Relaxed structures: P63/mmc CrSb(10-11) on P42/m PdS(001)

3 cells of CrSb(10-11) on 2 of PdS(001), with [1-10-1] along [110]; the film is strained by +3.3% and −1.9% in the plane and −0.8% along its normal. The learned potential PET-MAD placed the film on the substrate, for up to three pairs of terminations. DFT then relaxed up to 6 Å on each side of the interface, with the rest of the substrate held and the rest of the film rigid, and the same atoms of each slab alone.

The interface (24 Cr, 56 Pd, 56 S and 24 Sb atoms), relaxed in r2SCAN+rVV10:
160
Lattice="6.4478 6.4478 0 -6.4478 6.4478 0 0 0 48" pbc="T T F"
Pd -2.421 5.807 7.452
Pd 3.247 3.256 7.812
Pd -3.042 3.174 7.867
S -0.838 4.191 7.875
S 2.305 5.372 8.042
S 4.331 7.507 8.142
S -4.455 5.189 8.17
Pd 0.211 6.353 8.203
Pd -0.005 0.051 8.27
S -1.878 7.766 8.322
S 1.319 1.99 8.429
S 1.331 8.425 8.434
S -1.2 10.928 8.427
Pd 0.001 3.245 9.868
Pd -3.1 4.891 10.047
Pd 3.51 4.945 10.012
Pd 3.013 7.947 10.044
Pd 0.03 9.654 9.95
Pd -3.446 8.016 10.068
S -1.254 4.435 11.441
S 1.186 2.03 11.492
S 1.229 8.422 11.518
S -1.199 10.885 11.511
Pd -0.014 6.425 11.651
Pd -6.44 6.451 11.675
S -4.461 5.212 11.835
S 1.987 5.209 11.789
S -1.981 7.683 11.827
S 4.48 7.674 11.824
Pd -1.661 3.022 13.315
Pd 1.661 3.426 13.315
Pd -3.224 6.448 13.315
Pd 3.224 6.448 13.315
Pd -1.661 9.47 13.315
Pd 1.661 9.874 13.315
S -4.464 5.201 14.829
S 1.984 5.201 14.829
S -1.984 7.695 14.829
S 4.464 7.695 14.829
Pd 0 0 14.968
Pd 0 6.448 14.968
S 1.247 1.984 15.107
S -1.247 4.464 15.107
S 1.247 8.431 15.107
S -1.247 10.912 15.107
Pd 0 3.224 16.622
Pd -3.022 4.787 16.622
Pd 3.426 4.787 16.622
Pd -3.426 8.108 16.622
Pd 3.022 8.108 16.622
Pd 0 9.672 16.622
S 1.247 1.984 18.137
S -1.247 4.464 18.137
S 1.247 8.431 18.137
S -1.247 10.912 18.137
Pd 0 0 18.276
Pd 0 6.448 18.276
S -4.464 5.201 18.415
S 1.984 5.201 18.415
S -1.984 7.695 18.415
S 4.464 7.695 18.415
Pd -1.661 3.022 19.93
Pd 1.661 3.426 19.93
Pd -3.224 6.448 19.93
Pd 3.224 6.448 19.93
Pd -1.661 9.47 19.93
Pd 1.661 9.874 19.93
S -4.464 5.201 21.445
S 1.984 5.201 21.445
S -1.984 7.695 21.445
S 4.464 7.695 21.445
Pd 0 0 21.584
Pd 0 6.448 21.584
S 1.247 1.984 21.723
S -1.247 4.464 21.723
S 1.247 8.431 21.723
S -1.247 10.912 21.723
Pd 0 3.224 23.238
Pd -3.022 4.787 23.238
Pd 3.426 4.787 23.238
Pd -3.426 8.108 23.238
Pd 3.022 8.108 23.238
Pd 0 9.672 23.238
S -1.233 4.468 24.727
S -1.223 10.955 24.681
S 1.26 2.011 24.774
Pd 0.088 6.406 24.826
S 1.289 8.486 24.835
Pd -0.008 0.047 24.897
S -1.873 7.698 24.891
S -4.426 5.319 25.006
S 4.39 7.642 25.053
S 2.021 5.134 25.199
Pd -1.551 9.481 26.397
Pd -1.596 2.996 26.477
Pd -3.079 6.559 26.484
Pd 1.736 3.312 26.653
Pd 3.143 6.417 26.732
Pd 1.716 10.162 26.667
Pd 0.694 7.694 27.254
S -1.62 11.226 27.884
S -4.362 5.492 28.021
S -1.67 7.658 27.963
Pd -0.032 0.095 28.061
S 4.458 7.816 28.067
S -0.955 4.255 28.364
S 1.403 1.913 28.732
S 1.603 6.459 29.046
S 1.105 9.506 29.007
Pd 1.406 4.203 29.249
Cr -0.643 6.253 29.591
Pd -2.934 4.463 29.691
Cr -0.787 2.342 29.794
Cr -0.749 10.517 29.871
Pd -2.435 8.332 30.119
Sb 3.298 4.244 31.205
Cr 1.409 2.057 31.321
Sb 3.366 8.493 31.313
Sb -3.429 6.29 31.438
Cr 1.538 6.406 31.398
Cr 1.416 10.453 31.36
Sb 6.127 6.326 31.505
Sb -0.279 4.296 31.716
Sb -0.302 8.377 31.691
Cr 3.736 6.32 32.949
Cr -2.72 4.197 32.974
Cr -2.755 8.51 32.962
Sb 1.258 2.058 34.179
Sb 1.291 6.348 34.209
Sb 1.261 10.624 34.185
Cr -0.481 4.207 34.435
Cr 5.988 6.34 34.364
Cr -0.495 8.475 34.426
Sb 4.21 8.488 34.648
Sb -2.248 6.348 34.678
Sb -2.229 10.638 34.666
Cr 1.775 4.195 35.94
Cr -4.673 6.344 35.94
Cr 1.775 8.493 35.94
Sb -0.643 4.195 37.187
Sb 5.804 6.344 37.187
Sb -0.643 8.493 37.187
Cr 4.031 4.195 37.436
Cr -2.417 6.344 37.436
Cr 4.031 8.493 37.436
Sb -4.19 4.195 37.685
Sb 2.258 6.344 37.685
Sb -4.19 8.493 37.685
Cr -0.161 2.045 38.932
Cr -0.161 6.344 38.932
Cr -0.161 10.643 38.932
Sb 3.868 4.195 40.179
Sb -2.58 6.344 40.179
Sb 3.868 8.493 40.179
Cr 2.095 6.344 40.428
Cr -4.353 8.493 40.428
Cr 2.095 10.643 40.428
Sb 0.322 4.195 40.677
Sb -6.126 6.344 40.677
Sb 0.322 8.493 40.677

The strained slab of P63/mmc CrSb(10-11) alone (24 Cr and 24 Sb atoms), relaxed in r2SCAN+rVV10:
48
Lattice="6.4478 6.4478 0 -6.4478 6.4478 0 0 0 24" pbc="T T F"
Cr -0.912 2.07 6.731
Cr -0.912 6.368 6.731
Cr -0.912 10.667 6.731
Sb 3.11 4.219 7.853
Sb -3.337 6.368 7.853
Sb 3.11 8.518 7.853
Cr 1.396 2.07 8.167
Cr 1.396 6.368 8.167
Cr 1.396 10.667 8.167
Sb -0.327 4.219 8.254
Sb 6.121 6.368 8.254
Sb -0.326 8.518 8.254
Cr -2.754 4.219 9.577
Cr 3.694 6.368 9.577
Cr -2.754 8.518 9.577
Sb 1.321 2.07 10.967
Sb 1.321 6.368 10.967
Sb 1.321 10.667 10.967
Cr -0.452 4.219 11.06
Cr 5.996 6.368 11.06
Cr -0.452 8.518 11.06
Sb -2.224 6.368 11.316
Sb 4.224 8.518 11.316
Sb -2.224 10.667 11.316
Cr 1.807 4.219 12.623
Cr -4.641 6.368 12.623
Cr 1.807 8.518 12.623
Sb -0.612 4.219 13.87
Sb 5.836 6.368 13.87
Sb -0.612 8.518 13.87
Cr 4.063 4.219 14.119
Cr -2.385 6.368 14.119
Cr 4.063 8.518 14.119
Sb -4.158 4.219 14.368
Sb 2.289 6.368 14.368
Sb -4.158 8.518 14.368
Cr -0.129 2.07 15.615
Cr -0.129 6.368 15.615
Cr -0.129 10.667 15.615
Sb 3.9 4.219 16.862
Sb -2.548 6.368 16.862
Sb 3.9 8.518 16.862
Cr 2.127 6.368 17.111
Cr -4.321 8.518 17.111
Cr 2.127 10.667 17.111
Sb 0.354 4.219 17.36
Sb -6.094 6.368 17.36
Sb 0.353 8.518 17.36
